Relaxed point defects in MgBeSi2As4 (I-4)

Each is one defect in a periodic cell, named by the atoms that it adds and removes. Nearby atoms may have rearranged, and its site needn't be the most stable one. Unless it was free, the lattice is the bulk crystal's, which may come from another functional.

One Si vacancy (As32Be8Mg8Si15), relaxed in r2SCAN:
63
Lattice="-11.1537 0 0 0 -11.1537 0 16.7305 16.7305 10.8818" pbc="T T T"
Si -8.325 -8.425 0.014
Si -2.758 -2.777 0.009
Si -8.384 -2.719 0.049
Mg -11.107 -0.04 0.022
Mg 0.01 -5.582 0.05
As -4.119 -7.073 1.43
As -7.021 -4.059 1.449
As -6.924 1.501 1.421
As -1.426 1.524 1.415
As 1.508 -7.122 1.499
As -1.409 -4.025 1.501
As -4.072 -1.496 1.489
As 1.536 -1.376 1.578
Be -0.28 3.17 2.433
Si -2.816 -5.537 2.705
Be -5.547 -2.79 2.73
Be 0.079 -2.697 2.747
Be -5.579 2.822 2.702
Si 2.818 -5.559 2.756
Si -2.762 0.054 2.758
Si 2.86 0.213 2.93
As -4.326 -4.256 4.003
As 1.301 -4.22 3.997
As 4.37 -1.348 3.962
As -1.193 -1.226 4.029
As -4.294 1.366 4.004
As 4.196 4.135 4.032
As -1.335 4.282 4.012
Mg 2.467 2.229 4.951
Mg -2.748 -2.768 5.417
Mg 2.819 -2.735 5.419
Si 5.533 5.517 5.437
Si 0.053 5.554 5.439
Si 5.598 -0.029 5.453
As 0.16 0.273 5.499
Mg 8.373 2.767 5.48
As 1.408 4.08 6.703
As 4.16 1.291 6.787
As 6.903 4.28 6.9
As 4.221 6.847 6.872
As 9.827 6.826 6.876
As 6.946 9.861 6.919
As 9.728 1.271 7.044
As 1.345 9.859 6.952
Si 5.522 2.774 8.122
Be 2.795 5.481 8.06
Si 11.15 2.799 8.173
Be 8.367 5.565 8.161
Si 5.587 8.341 8.154
Si 11.13 8.341 8.173
Be 2.81 11.171 8.164
Be 8.316 11.124 8.255
As 4.077 4.143 9.42
As 9.66 4.157 9.446
As 7.089 7.002 9.431
As 12.684 6.982 9.359
As 4.099 9.718 9.421
As 12.675 12.613 9.443
As 9.641 9.689 9.458
As 7.042 12.639 9.469
Si 13.937 8.364 10.827
Mg 11.151 11.166 10.874
Mg 11.216 16.717 10.879
